Relaxed structures from a DFT study of C at the Σ9 (111)/(-1-15)[1-10] asymmetric tilt grain boundary in fcc Cu

They can include metastable forms and reference structures, such as a clean host or a free molecule. Learned potentials proposed many of the starting structures, and made any amorphous part.

A periodic cell (CCu216), relaxed in r2SCAN with the first 36 atoms held:
217
Lattice="7.5851 0 0 0 13.1378 0 0 6.1468 25.0538" pbc="T T T"
Cu 1.896 10.55 0.314
Cu 4.425 10.55 0.314
Cu 6.953 10.55 0.314
Cu 0.632 3.901 0.611
Cu 3.16 3.901 0.611
Cu 5.689 3.901 0.611
Cu 0.632 8.397 0.719
Cu 3.16 8.397 0.719
Cu 5.689 8.397 0.719
Cu 0.632 12.744 0.746
Cu 3.16 12.744 0.746
Cu 5.689 12.744 0.746
Cu 1.896 1.789 0.836
Cu 4.425 1.789 0.836
Cu 6.953 1.789 0.836
Cu 1.896 6.117 0.781
Cu 4.425 6.117 0.781
Cu 6.953 6.117 0.781
Cu 0.632 15.671 23.063
Cu 3.16 15.671 23.063
Cu 5.689 15.671 23.063
Cu 1.896 9.427 23.231
Cu 4.425 9.427 23.231
Cu 6.953 9.427 23.231
Cu 0.632 18.055 23.549
Cu 3.16 18.055 23.549
Cu 5.689 18.055 23.549
Cu 0.632 11.553 23.761
Cu 3.16 11.553 23.761
Cu 5.689 11.553 23.761
Cu 0.632 7.413 23.896
Cu 3.16 7.413 23.896
Cu 5.689 7.413 23.896
Cu 1.896 13.727 23.872
Cu 4.425 13.727 23.872
Cu 6.953 13.727 23.872
Cu 0.636 9.905 2.62
Cu 3.164 9.904 2.622
Cu 5.693 9.905 2.622
Cu 1.9 12.036 2.742
Cu 4.427 12.034 2.742
Cu 6.956 12.036 2.743
Cu 0.636 1.089 2.832
Cu 3.165 1.09 2.83
Cu 5.692 1.089 2.83
Cu 1.902 3.303 2.783
Cu 4.43 3.303 2.785
Cu 6.958 3.304 2.783
Cu 0.636 5.453 2.809
Cu 3.164 5.453 2.809
Cu 5.692 5.452 2.809
Cu 1.9 7.673 2.761
Cu 4.428 7.675 2.762
Cu 6.957 7.673 2.761
Cu 1.905 9.161 4.749
Cu 6.963 9.162 4.748
Cu 0.641 6.955 4.818
Cu 3.17 6.955 4.817
Cu 5.699 6.954 4.816
Cu 4.434 9.162 4.751
Cu 0.641 11.325 4.782
Cu 3.169 11.324 4.784
Cu 5.697 11.325 4.785
Cu 1.907 13.517 4.835
Cu 4.433 13.516 4.834
Cu 6.96 13.517 4.835
Cu 0.642 2.578 4.855
Cu 3.17 2.579 4.856
Cu 5.699 2.578 4.856
Cu 1.905 4.752 4.88
Cu 4.433 4.751 4.883
Cu 6.962 4.752 4.881
Cu 0.643 8.437 6.842
Cu 3.17 8.435 6.837
Cu 5.701 8.434 6.836
Cu 0.644 12.801 6.842
Cu 3.173 12.805 6.846
Cu 5.699 12.805 6.847
Cu 1.909 1.858 6.907
Cu 4.436 1.858 6.907
Cu 6.964 1.858 6.908
Cu 1.906 6.239 6.885
Cu 4.435 6.24 6.886
Cu 6.963 6.238 6.886
Cu 1.906 10.604 6.853
Cu 4.435 10.605 6.853
Cu 6.965 10.604 6.852
Cu 0.642 4.02 6.967
Cu 3.17 4.02 6.966
Cu 5.7 4.021 6.965
Cu 0.647 5.522 8.933
Cu 3.175 5.523 8.93
Cu 5.704 5.523 8.93
Cu 1.912 7.739 8.914
Cu 4.441 7.739 8.913
Cu 6.971 7.739 8.913
Cu 3.176 9.878 8.941
Cu 5.707 9.877 8.941
Cu 1.917 12.101 8.858
Cu 4.442 12.106 8.856
Cu 6.969 12.101 8.858
Cu 0.65 14.28 8.924
Cu 3.183 14.287 8.938
Cu 5.701 14.287 8.939
Cu 0.648 9.89 8.967
Cu 1.912 3.266 9.098
Cu 4.442 3.279 9.088
Cu 6.97 3.267 9.099
Cu 3.202 11.41 10.845
Cu 5.69 11.411 10.842
Cu 4.44 4.82 10.95
Cu 0.652 7.084 10.941
Cu 3.177 7.077 10.938
Cu 5.711 7.077 10.939
Cu 0.655 11.448 10.868
Cu 1.952 13.643 10.924
Cu 6.934 13.641 10.925
Cu 1.915 4.817 10.953
Cu 6.965 4.818 10.954
Cu 4.443 13.61 10.958
Cu 1.919 9.314 11.173
Cu 4.449 9.289 11.161
Cu 6.978 9.316 11.172
Cu 3.188 15.828 11.46
Cu 5.695 15.826 11.464
Cu 0.648 15.868 11.467
C 0.651 13.138 12.358
Cu 0.643 5.527 12.881
Cu 3.173 5.529 12.879
Cu 5.699 5.531 12.88
Cu 1.969 11.76 12.9
Cu 4.445 11.82 12.875
Cu 6.923 11.753 12.899
Cu 1.911 7.704 13.021
Cu 4.439 7.7 13.025
Cu 6.966 7.706 13.02
Cu 1.947 14.389 13.249
Cu 4.444 14.355 13.239
Cu 6.937 14.382 13.251
Cu 0.651 9.797 13.604
Cu 3.189 9.806 13.607
Cu 5.695 9.807 13.61
Cu 1.911 3.622 13.783
Cu 4.435 3.598 13.75
Cu 6.96 3.618 13.776
Cu 0.649 12.736 14.718
Cu 5.688 12.721 14.749
Cu 3.198 12.724 14.751
Cu 1.906 6.075 14.869
Cu 4.433 6.065 14.87
Cu 6.959 6.077 14.87
Cu 1.915 8.468 15.347
Cu 4.442 8.453 15.349
Cu 6.971 8.469 15.346
Cu 0.648 15.131 15.304
Cu 3.177 15.121 15.295
Cu 5.701 15.119 15.296
Cu 1.908 10.874 15.764
Cu 4.437 10.858 15.78
Cu 6.968 10.873 15.762
Cu 0.64 4.326 15.988
Cu 3.171 4.314 15.981
Cu 5.695 4.314 15.982
Cu 1.906 13.412 16.725
Cu 4.439 13.421 16.744
Cu 6.971 13.413 16.724
Cu 3.169 6.849 16.841
Cu 5.702 6.849 16.84
Cu 0.643 6.851 16.84
Cu 0.645 9.258 17.364
Cu 3.172 9.257 17.366
Cu 5.702 9.257 17.366
Cu 1.906 15.811 17.385
Cu 4.435 15.812 17.387
Cu 6.962 15.811 17.385
Cu 0.639 11.634 17.897
Cu 3.168 11.634 17.902
Cu 5.697 11.635 17.902
Cu 1.905 5.097 18.038
Cu 4.431 5.099 18.036
Cu 6.959 5.097 18.038
Cu 0.642 14.143 18.778
Cu 3.167 14.143 18.779
Cu 5.702 14.144 18.78
Cu 1.906 7.603 18.885
Cu 4.434 7.603 18.884
Cu 6.962 7.603 18.886
Cu 1.901 9.979 19.426
Cu 4.43 9.977 19.428
Cu 6.96 9.979 19.426
Cu 0.639 16.567 19.43
Cu 3.167 16.569 19.429
Cu 5.695 16.57 19.429
Cu 1.9 12.374 19.943
Cu 4.43 12.376 19.945
Cu 6.96 12.374 19.944
Cu 0.636 5.83 20.067
Cu 3.165 5.83 20.07
Cu 5.691 5.83 20.07
Cu 1.903 14.938 20.844
Cu 4.432 14.938 20.842
Cu 6.961 14.939 20.845
Cu 0.637 8.372 21.02
Cu 3.165 8.373 21.02
Cu 5.693 8.373 21.02
Cu 0.632 10.758 21.458
Cu 3.159 10.759 21.456
Cu 5.689 10.759 21.456
Cu 1.897 17.273 21.511
Cu 4.426 17.273 21.512
Cu 6.953 17.273 21.511
Cu 0.638 13.156 21.898
Cu 3.165 13.156 21.898
Cu 5.695 13.156 21.898
Cu 1.896 6.526 22.051
Cu 4.425 6.527 22.051
Cu 6.954 6.526 22.05

A periodic cell (CCu216), relaxed in r2SCAN with the first 36 atoms held:
217
Lattice="7.5851 0 0 0 13.1378 0 0 6.1468 25.0538" pbc="T T T"
Cu 1.896 10.55 0.314
Cu 4.425 10.55 0.314
Cu 6.953 10.55 0.314
Cu 0.632 3.901 0.611
Cu 3.16 3.901 0.611
Cu 5.689 3.901 0.611
Cu 0.632 8.397 0.719
Cu 3.16 8.397 0.719
Cu 5.689 8.397 0.719
Cu 0.632 12.744 0.746
Cu 3.16 12.744 0.746
Cu 5.689 12.744 0.746
Cu 1.896 1.789 0.836
Cu 4.425 1.789 0.836
Cu 6.953 1.789 0.836
Cu 1.896 6.117 0.781
Cu 4.425 6.117 0.781
Cu 6.953 6.117 0.781
Cu 0.632 15.671 23.063
Cu 3.16 15.671 23.063
Cu 5.689 15.671 23.063
Cu 1.896 9.427 23.231
Cu 4.425 9.427 23.231
Cu 6.953 9.427 23.231
Cu 0.632 18.055 23.549
Cu 3.16 18.055 23.549
Cu 5.689 18.055 23.549
Cu 0.632 11.553 23.761
Cu 3.16 11.553 23.761
Cu 5.689 11.553 23.761
Cu 0.632 7.413 23.896
Cu 3.16 7.413 23.896
Cu 5.689 7.413 23.896
Cu 1.896 13.727 23.872
Cu 4.425 13.727 23.872
Cu 6.953 13.727 23.872
Cu 0.636 9.902 2.617
Cu 3.165 9.902 2.618
Cu 5.691 9.901 2.619
Cu 1.899 12.032 2.74
Cu 4.428 12.032 2.74
Cu 6.956 12.032 2.74
Cu 0.636 1.083 2.834
Cu 3.164 1.083 2.834
Cu 5.692 1.083 2.834
Cu 1.901 3.295 2.787
Cu 4.43 3.295 2.787
Cu 6.958 3.295 2.788
Cu 0.636 5.443 2.806
Cu 3.164 5.443 2.804
Cu 5.692 5.443 2.805
Cu 1.899 7.667 2.758
Cu 4.429 7.666 2.758
Cu 6.957 7.666 2.758
Cu 1.905 9.154 4.737
Cu 4.433 9.153 4.74
Cu 6.963 9.153 4.737
Cu 0.64 6.939 4.812
Cu 3.168 6.94 4.811
Cu 5.698 6.94 4.812
Cu 0.64 11.319 4.78
Cu 3.168 11.319 4.777
Cu 5.696 11.32 4.777
Cu 1.904 13.507 4.841
Cu 4.433 13.507 4.841
Cu 6.961 13.507 4.841
Cu 0.642 2.565 4.865
Cu 3.169 2.565 4.863
Cu 5.698 2.565 4.864
Cu 1.905 4.739 4.879
Cu 4.432 4.738 4.878
Cu 6.961 4.739 4.88
Cu 0.642 8.42 6.818
Cu 3.169 8.419 6.819
Cu 5.699 8.419 6.819
Cu 1.907 10.594 6.838
Cu 4.433 10.595 6.835
Cu 6.96 10.594 6.837
Cu 1.906 1.838 6.923
Cu 4.435 1.839 6.921
Cu 6.964 1.838 6.924
Cu 1.905 6.218 6.885
Cu 4.432 6.217 6.883
Cu 6.961 6.218 6.886
Cu 0.642 12.791 6.858
Cu 3.17 12.79 6.855
Cu 5.699 12.79 6.856
Cu 0.641 4.004 6.965
Cu 3.169 4.004 6.962
Cu 5.698 4.004 6.963
Cu 0.645 5.491 8.941
Cu 3.171 5.493 8.938
Cu 5.703 5.493 8.939
Cu 1.911 7.716 8.89
Cu 4.438 7.713 8.888
Cu 6.966 7.717 8.891
Cu 0.645 9.865 8.908
Cu 3.181 9.863 8.914
Cu 5.696 9.864 8.914
Cu 1.911 12.08 8.864
Cu 4.44 12.08 8.861
Cu 6.968 12.08 8.864
Cu 0.647 14.267 8.966
Cu 3.175 14.264 8.96
Cu 5.704 14.264 8.96
Cu 1.912 3.255 9.09
Cu 4.438 3.251 9.078
Cu 6.966 3.255 9.09
Cu 0.651 7.048 10.908
Cu 3.185 7.041 10.917
Cu 5.702 7.041 10.916
Cu 0.651 11.374 10.855
Cu 3.181 11.378 10.854
Cu 5.707 11.378 10.855
Cu 1.907 4.766 10.984
Cu 4.44 4.759 10.957
Cu 6.976 4.765 10.985
Cu 1.915 13.564 10.963
Cu 4.443 13.569 10.957
Cu 6.971 13.565 10.962
Cu 1.922 9.267 11.075
Cu 4.447 9.264 11.13
Cu 6.971 9.266 11.079
Cu 0.648 15.756 11.434
Cu 3.176 15.757 11.422
Cu 5.704 15.757 11.423
Cu 1.909 11.87 12.846
Cu 4.44 11.906 12.835
Cu 6.973 11.871 12.847
Cu 3.193 5.538 12.874
Cu 5.681 5.536 12.873
Cu 0.644 5.572 12.889
Cu 4.436 7.74 13.013
Cu 1.97 7.759 12.956
Cu 6.901 7.759 12.96
Cu 1.914 14.362 13.225
Cu 4.44 14.377 13.223
Cu 6.967 14.364 13.224
Cu 0.646 9.889 13.577
Cu 3.196 9.905 13.573
Cu 5.683 9.905 13.578
Cu 1.908 3.614 13.724
Cu 4.437 3.61 13.747
Cu 6.965 3.613 13.723
C 0.647 7.466 14.378
Cu 0.647 12.725 14.714
Cu 3.177 12.727 14.711
Cu 5.702 12.728 14.711
Cu 1.957 6.062 14.894
Cu 4.436 6.087 14.88
Cu 6.918 6.061 14.893
Cu 4.441 8.502 15.339
Cu 0.646 15.112 15.269
Cu 3.174 15.116 15.275
Cu 5.704 15.118 15.274
Cu 1.969 8.544 15.362
Cu 6.912 8.54 15.364
Cu 1.91 10.918 15.806
Cu 4.434 10.886 15.78
Cu 6.961 10.915 15.802
Cu 0.642 4.3 15.952
Cu 3.176 4.303 15.966
Cu 5.693 4.304 15.966
Cu 1.91 13.419 16.714
Cu 4.438 13.41 16.712
Cu 6.963 13.421 16.715
Cu 0.643 6.883 16.85
Cu 3.19 6.873 16.867
Cu 5.684 6.872 16.866
Cu 0.644 9.293 17.382
Cu 3.178 9.28 17.382
Cu 5.694 9.279 17.382
Cu 1.903 15.811 17.369
Cu 4.435 15.802 17.37
Cu 6.965 15.813 17.369
Cu 0.639 11.665 17.927
Cu 3.17 11.653 17.921
Cu 5.693 11.652 17.921
Cu 1.901 5.106 18.013
Cu 4.433 5.094 18.028
Cu 6.963 5.106 18.012
Cu 0.641 14.149 18.769
Cu 3.167 14.147 18.766
Cu 5.7 14.147 18.766
Cu 1.903 7.617 18.893
Cu 4.434 7.619 18.911
Cu 6.964 7.619 18.892
Cu 1.901 9.991 19.44
Cu 4.43 9.992 19.443
Cu 6.957 9.991 19.44
Cu 0.639 16.574 19.416
Cu 3.165 16.573 19.416
Cu 5.699 16.573 19.416
Cu 1.903 12.39 19.958
Cu 4.429 12.391 19.956
Cu 6.955 12.39 19.958
Cu 0.635 5.833 20.057
Cu 3.163 5.83 20.059
Cu 5.694 5.831 20.06
Cu 1.904 14.943 20.835
Cu 4.432 14.942 20.83
Cu 6.96 14.942 20.835
Cu 0.637 8.379 21.032
Cu 3.162 8.38 21.034
Cu 5.697 8.38 21.035
Cu 0.628 10.768 21.463
Cu 3.156 10.769 21.462
Cu 5.684 10.77 21.463
Cu 1.897 17.274 21.505
Cu 4.426 17.273 21.506
Cu 6.955 17.274 21.506
Cu 0.638 13.168 21.902
Cu 3.167 13.168 21.904
Cu 5.693 13.168 21.905
Cu 1.896 6.523 22.046
Cu 4.425 6.524 22.046
Cu 6.954 6.524 22.046

A periodic cell (CCu216), relaxed in r2SCAN with the first 36 atoms held:
217
Lattice="7.5851 0 0 0 13.1378 0 0 6.1468 25.0538" pbc="T T T"
Cu 1.896 10.55 0.314
Cu 4.425 10.55 0.314
Cu 6.953 10.55 0.314
Cu 0.632 3.901 0.611
Cu 3.16 3.901 0.611
Cu 5.689 3.901 0.611
Cu 0.632 8.397 0.719
Cu 3.16 8.397 0.719
Cu 5.689 8.397 0.719
Cu 0.632 12.744 0.746
Cu 3.16 12.744 0.746
Cu 5.689 12.744 0.746
Cu 1.896 1.789 0.836
Cu 4.425 1.789 0.836
Cu 6.953 1.789 0.836
Cu 1.896 6.117 0.781
Cu 4.425 6.117 0.781
Cu 6.953 6.117 0.781
Cu 0.632 15.671 23.063
Cu 3.16 15.671 23.063
Cu 5.689 15.671 23.063
Cu 1.896 9.427 23.231
Cu 4.425 9.427 23.231
Cu 6.953 9.427 23.231
Cu 0.632 18.055 23.549
Cu 3.16 18.055 23.549
Cu 5.689 18.055 23.549
Cu 0.632 11.553 23.761
Cu 3.16 11.553 23.761
Cu 5.689 11.553 23.761
Cu 0.632 7.413 23.896
Cu 3.16 7.413 23.896
Cu 5.689 7.413 23.896
Cu 1.896 13.727 23.872
Cu 4.425 13.727 23.872
Cu 6.953 13.727 23.872
Cu 0.637 9.913 2.619
Cu 3.164 9.914 2.618
Cu 5.693 9.914 2.623
Cu 0.635 1.087 2.84
Cu 3.164 1.086 2.839
Cu 5.692 1.088 2.841
Cu 1.901 3.302 2.777
Cu 4.431 3.302 2.782
Cu 6.956 3.302 2.782
Cu 0.635 5.456 2.794
Cu 3.166 5.456 2.794
Cu 5.693 5.459 2.79
Cu 1.899 7.683 2.757
Cu 4.428 7.683 2.756
Cu 6.958 7.683 2.755
Cu 1.899 12.041 2.751
Cu 4.428 12.042 2.752
Cu 6.956 12.042 2.752
Cu 1.907 9.178 4.746
Cu 4.434 9.177 4.746
Cu 6.964 9.177 4.746
Cu 3.174 2.579 4.85
Cu 1.907 4.765 4.845
Cu 4.442 4.768 4.849
Cu 6.957 4.768 4.849
Cu 0.642 6.966 4.803
Cu 3.17 6.965 4.803
Cu 5.699 6.972 4.798
Cu 0.641 11.335 4.796
Cu 3.171 11.336 4.796
Cu 5.698 11.34 4.801
Cu 0.64 2.58 4.851
Cu 5.699 2.578 4.864
Cu 1.906 13.514 4.859
Cu 4.435 13.521 4.862
Cu 6.962 13.52 4.862
Cu 0.646 8.448 6.83
Cu 3.172 8.447 6.83
Cu 5.701 8.453 6.829
Cu 1.909 1.856 6.893
Cu 4.435 1.855 6.934
Cu 6.967 1.856 6.934
Cu 5.703 4.038 6.925
Cu 0.631 4.054 6.894
Cu 3.189 4.053 6.892
Cu 1.907 6.255 6.862
Cu 4.443 6.263 6.857
Cu 6.959 6.263 6.858
Cu 1.909 10.621 6.864
Cu 4.436 10.619 6.865
Cu 6.965 10.62 6.865
Cu 0.643 12.809 6.898
Cu 3.175 12.811 6.898
Cu 5.701 12.807 6.894
Cu 1.915 3.382 8.9
Cu 0.633 5.546 8.893
Cu 3.188 5.548 8.891
Cu 5.702 5.529 8.904
Cu 1.911 7.742 8.906
Cu 4.443 7.745 8.904
Cu 6.965 7.744 8.904
Cu 0.646 9.88 8.943
Cu 3.178 9.879 8.943
Cu 5.704 9.89 8.941
Cu 1.913 12.07 8.919
Cu 4.439 12.096 8.918
Cu 6.973 12.097 8.918
Cu 4.465 3.297 9.027
Cu 6.947 3.297 9.032
Cu 0.645 14.292 9.012
Cu 3.18 14.292 9.015
Cu 5.705 14.278 8.996
C 1.913 15.205 10.29
Cu 1.91 4.766 10.9
Cu 4.45 4.77 10.925
Cu 6.957 4.772 10.925
Cu 0.648 7.013 10.922
Cu 3.178 7.011 10.921
Cu 5.705 7.02 10.924
Cu 0.645 11.33 10.928
Cu 3.185 11.333 10.927
Cu 5.708 11.347 10.919
Cu 4.463 13.542 11.026
Cu 6.943 13.541 11.027
Cu 1.917 9.22 11.124
Cu 4.447 9.223 11.127
Cu 6.97 9.222 11.127
Cu 1.908 13.455 11.097
Cu 5.707 15.776 11.515
Cu 0.624 15.813 11.649
Cu 3.204 15.813 11.65
Cu 0.645 5.46 12.855
Cu 3.167 5.46 12.854
Cu 5.699 5.476 12.867
Cu 1.914 11.807 12.947
Cu 4.442 11.838 12.926
Cu 6.972 11.837 12.927
Cu 1.907 7.656 12.998
Cu 4.434 7.659 13.001
Cu 6.962 7.659 13.001
Cu 4.461 14.327 13.303
Cu 6.968 14.326 13.303
Cu 1.92 14.318 13.352
Cu 0.643 9.781 13.533
Cu 3.181 9.782 13.531
Cu 5.705 9.796 13.528
Cu 4.434 3.578 13.806
Cu 6.966 3.576 13.803
Cu 1.909 3.591 13.854
Cu 1.904 6.047 14.848
Cu 4.431 6.045 14.849
Cu 0.645 12.714 14.791
Cu 3.185 12.713 14.791
Cu 5.707 12.713 14.79
Cu 6.963 6.045 14.85
Cu 1.914 8.45 15.307
Cu 4.445 8.449 15.308
Cu 6.967 8.448 15.309
Cu 0.641 15.108 15.347
Cu 3.186 15.107 15.348
Cu 5.706 15.104 15.348
Cu 1.91 10.836 15.744
Cu 4.438 10.837 15.753
Cu 6.966 10.836 15.752
Cu 0.638 4.315 16.011
Cu 3.168 4.315 16.011
Cu 5.697 4.308 15.994
Cu 0.642 6.838 16.816
Cu 3.172 6.838 16.815
Cu 5.699 6.837 16.818
Cu 1.911 13.41 16.772
Cu 4.44 13.41 16.776
Cu 6.967 13.41 16.776
Cu 0.644 9.237 17.342
Cu 3.172 9.237 17.342
Cu 5.7 9.238 17.342
Cu 1.906 15.811 17.415
Cu 4.435 15.811 17.417
Cu 6.962 15.811 17.416
Cu 0.642 11.609 17.893
Cu 3.167 11.609 17.893
Cu 5.697 11.609 17.894
Cu 4.433 5.101 18.047
Cu 6.957 5.102 18.048
Cu 1.902 5.105 18.052
Cu 0.643 14.141 18.808
Cu 3.169 14.141 18.808
Cu 5.699 14.142 18.809
Cu 1.905 7.591 18.867
Cu 4.433 7.593 18.865
Cu 6.962 7.593 18.866
Cu 1.901 9.961 19.415
Cu 4.43 9.962 19.416
Cu 6.958 9.962 19.416
Cu 0.639 16.573 19.446
Cu 3.166 16.572 19.446
Cu 5.695 16.573 19.445
Cu 1.901 12.357 19.941
Cu 4.429 12.357 19.939
Cu 6.958 12.357 19.939
Cu 0.633 5.836 20.076
Cu 3.166 5.836 20.076
Cu 5.692 5.837 20.077
Cu 1.903 14.939 20.861
Cu 4.432 14.94 20.86
Cu 6.96 14.94 20.859
Cu 0.637 8.364 21.008
Cu 3.165 8.364 21.008
Cu 5.694 8.364 21.008
Cu 0.63 10.748 21.453
Cu 3.159 10.748 21.453
Cu 5.687 10.749 21.453
Cu 1.898 17.278 21.517
Cu 4.426 17.277 21.518
Cu 6.953 17.277 21.518
Cu 0.637 13.147 21.895
Cu 3.167 13.147 21.895
Cu 5.694 13.147 21.894
Cu 1.897 6.529 22.055
Cu 4.425 6.529 22.056
Cu 6.953 6.529 22.056

A periodic cell (CCu216), relaxed in r2SCAN with the first 36 atoms held:
217
Lattice="7.5851 0 0 0 13.1378 0 0 6.1468 25.0538" pbc="T T T"
Cu 1.896 10.55 0.314
Cu 4.425 10.55 0.314
Cu 6.953 10.55 0.314
Cu 0.632 3.901 0.611
Cu 3.16 3.901 0.611
Cu 5.689 3.901 0.611
Cu 0.632 8.397 0.719
Cu 3.16 8.397 0.719
Cu 5.689 8.397 0.719
Cu 0.632 12.744 0.746
Cu 3.16 12.744 0.746
Cu 5.689 12.744 0.746
Cu 1.896 1.789 0.836
Cu 4.425 1.789 0.836
Cu 6.953 1.789 0.836
Cu 1.896 6.117 0.781
Cu 4.425 6.117 0.781
Cu 6.953 6.117 0.781
Cu 0.632 15.671 23.063
Cu 3.16 15.671 23.063
Cu 5.689 15.671 23.063
Cu 1.896 9.427 23.231
Cu 4.425 9.427 23.231
Cu 6.953 9.427 23.231
Cu 0.632 18.055 23.549
Cu 3.16 18.055 23.549
Cu 5.689 18.055 23.549
Cu 0.632 11.553 23.761
Cu 3.16 11.553 23.761
Cu 5.689 11.553 23.761
Cu 0.632 7.413 23.896
Cu 3.16 7.413 23.896
Cu 5.689 7.413 23.896
Cu 1.896 13.727 23.872
Cu 4.425 13.727 23.872
Cu 6.953 13.727 23.872
Cu 0.636 9.888 2.622
Cu 3.165 9.889 2.626
Cu 5.692 9.889 2.626
Cu 1.899 12.017 2.738
Cu 4.428 12.019 2.74
Cu 6.955 12.018 2.738
Cu 0.635 1.068 2.832
Cu 3.163 1.069 2.835
Cu 5.692 1.07 2.835
Cu 1.902 3.282 2.786
Cu 4.429 3.282 2.788
Cu 6.958 3.282 2.787
Cu 0.636 5.431 2.802
Cu 3.165 5.432 2.8
Cu 5.693 5.432 2.8
Cu 1.9 7.654 2.759
Cu 4.428 7.656 2.76
Cu 6.955 7.654 2.759
Cu 1.905 9.131 4.742
Cu 4.434 9.131 4.747
Cu 6.962 9.13 4.742
Cu 0.64 6.918 4.812
Cu 3.17 6.918 4.815
Cu 5.696 6.918 4.816
Cu 0.64 11.295 4.776
Cu 3.168 11.3 4.782
Cu 5.697 11.299 4.782
Cu 1.904 13.481 4.842
Cu 4.433 13.485 4.848
Cu 6.962 13.482 4.842
Cu 0.642 2.542 4.855
Cu 3.171 2.542 4.863
Cu 5.698 2.544 4.864
Cu 1.907 4.721 4.871
Cu 4.433 4.722 4.873
Cu 6.96 4.721 4.872
Cu 0.644 8.384 6.825
Cu 3.172 8.387 6.826
Cu 5.7 8.386 6.827
Cu 1.907 10.559 6.836
Cu 4.436 10.567 6.842
Cu 6.963 10.558 6.836
Cu 1.909 1.806 6.913
Cu 4.438 1.813 6.929
Cu 6.966 1.806 6.913
Cu 0.644 3.982 6.94
Cu 3.178 3.984 6.95
Cu 1.908 6.189 6.887
Cu 4.436 6.189 6.899
Cu 6.963 6.189 6.888
Cu 0.644 12.751 6.858
Cu 3.171 12.761 6.869
Cu 5.702 12.761 6.869
Cu 5.696 3.986 6.953
Cu 0.647 5.463 8.943
Cu 1.917 7.671 8.902
Cu 4.44 7.674 8.905
Cu 6.965 7.672 8.902
Cu 0.647 9.814 8.914
Cu 3.179 9.822 8.913
Cu 5.701 9.822 8.914
Cu 1.915 12.014 8.871
Cu 4.442 12.035 8.882
Cu 6.969 12.014 8.871
Cu 0.649 14.203 8.948
Cu 1.922 3.232 9.023
Cu 6.961 3.231 9.026
Cu 3.171 5.454 8.961
Cu 5.708 5.456 8.963
Cu 3.176 14.229 8.972
Cu 5.708 14.226 8.971
Cu 4.441 3.234 9.078
Cu 0.649 7.032 10.924
Cu 3.177 6.993 10.941
Cu 5.709 6.994 10.941
Cu 0.652 11.291 10.884
Cu 3.186 11.293 10.888
Cu 5.7 11.294 10.888
Cu 6.958 13.439 10.949
Cu 1.929 4.698 10.999
Cu 4.442 4.711 11.013
Cu 6.955 4.699 11.002
Cu 1.93 13.439 10.95
Cu 4.444 13.476 10.969
Cu 1.921 9.203 11.085
Cu 4.444 9.189 11.083
Cu 6.966 9.205 11.088
Cu 0.653 15.526 11.141
Cu 5.683 15.649 11.318
Cu 3.202 15.65 11.324
C 0.647 3.879 12.306
Cu 3.192 5.589 12.92
Cu 5.685 5.59 12.919
Cu 0.646 5.694 12.931
Cu 1.914 11.87 12.871
Cu 4.442 11.877 12.876
Cu 6.969 11.872 12.871
Cu 1.919 7.78 13.032
Cu 4.438 7.758 13.026
Cu 6.958 7.78 13.035
Cu 1.924 14.363 13.199
Cu 4.448 14.383 13.209
Cu 6.968 14.367 13.198
Cu 0.648 9.891 13.591
Cu 3.18 9.883 13.578
Cu 5.703 9.883 13.579
Cu 4.44 3.625 13.731
Cu 1.93 3.634 13.787
Cu 6.95 3.639 13.791
Cu 0.649 12.759 14.719
Cu 3.177 12.761 14.72
Cu 5.707 12.763 14.721
Cu 1.918 6.149 14.914
Cu 4.437 6.128 14.901
Cu 6.954 6.148 14.914
Cu 1.915 8.533 15.346
Cu 4.443 8.525 15.34
Cu 6.971 8.534 15.348
Cu 0.648 15.134 15.287
Cu 3.177 15.143 15.27
Cu 5.707 15.144 15.271
Cu 1.909 10.917 15.776
Cu 4.438 10.918 15.77
Cu 6.965 10.918 15.778
Cu 3.172 4.34 15.96
Cu 5.698 4.34 15.96
Cu 0.643 4.355 15.985
Cu 1.91 13.437 16.72
Cu 4.438 13.447 16.718
Cu 6.967 13.437 16.72
Cu 0.645 6.904 16.865
Cu 3.179 6.903 16.862
Cu 5.697 6.902 16.863
Cu 0.644 9.298 17.373
Cu 3.174 9.298 17.371
Cu 5.699 9.297 17.372
Cu 1.908 15.836 17.367
Cu 4.435 15.837 17.371
Cu 6.962 15.836 17.367
Cu 0.64 11.667 17.911
Cu 3.168 11.669 17.908
Cu 5.695 11.668 17.909
Cu 1.907 5.126 18.024
Cu 4.433 5.122 18.022
Cu 6.958 5.126 18.023
Cu 0.641 14.168 18.766
Cu 3.168 14.167 18.765
Cu 5.699 14.167 18.766
Cu 1.91 7.635 18.901
Cu 4.435 7.635 18.907
Cu 6.961 7.635 18.901
Cu 1.902 10.006 19.435
Cu 4.429 10.005 19.435
Cu 6.958 10.006 19.434
Cu 0.639 16.589 19.416
Cu 3.166 16.587 19.417
Cu 5.696 16.588 19.418
Cu 1.9 12.403 19.95
Cu 4.428 12.405 19.947
Cu 6.959 12.403 19.95
Cu 0.636 5.847 20.061
Cu 3.164 5.844 20.062
Cu 5.693 5.845 20.063
Cu 1.903 14.951 20.834
Cu 4.431 14.952 20.831
Cu 6.96 14.952 20.833
Cu 0.638 8.389 21.03
Cu 3.166 8.39 21.034
Cu 5.695 8.391 21.035
Cu 0.629 10.777 21.461
Cu 3.158 10.777 21.459
Cu 5.685 10.778 21.459
Cu 1.898 17.28 21.507
Cu 4.426 17.281 21.507
Cu 6.955 17.281 21.508
Cu 0.637 13.174 21.902
Cu 3.166 13.174 21.901
Cu 5.694 13.174 21.901
Cu 1.898 6.532 22.048
Cu 4.425 6.532 22.048
Cu 6.954 6.533 22.048
